Relaxed surfaces of Mg2PdIn2 (I4/mmm)

Miller indices refer to the conventional cell with roughly a = 3.2 Å, c = 21.2 Å. A slab's termination, or an adsorbate's site, needn't be the most stable one. Unless it was free, the lattice is the bulk crystal's, which may come from another functional.

A (001) slab (2 In, 2 Mg and 1 Pd atoms), relaxed in r2SCAN:
5
Lattice="3.1431 0 0 0 3.1431 0 0 0 22.19" pbc="T T F"
In 0 0 7.227
Mg 1.572 1.572 9.519
Pd 0 0 11.095
Mg 1.572 1.572 12.671
In 0 0 14.963
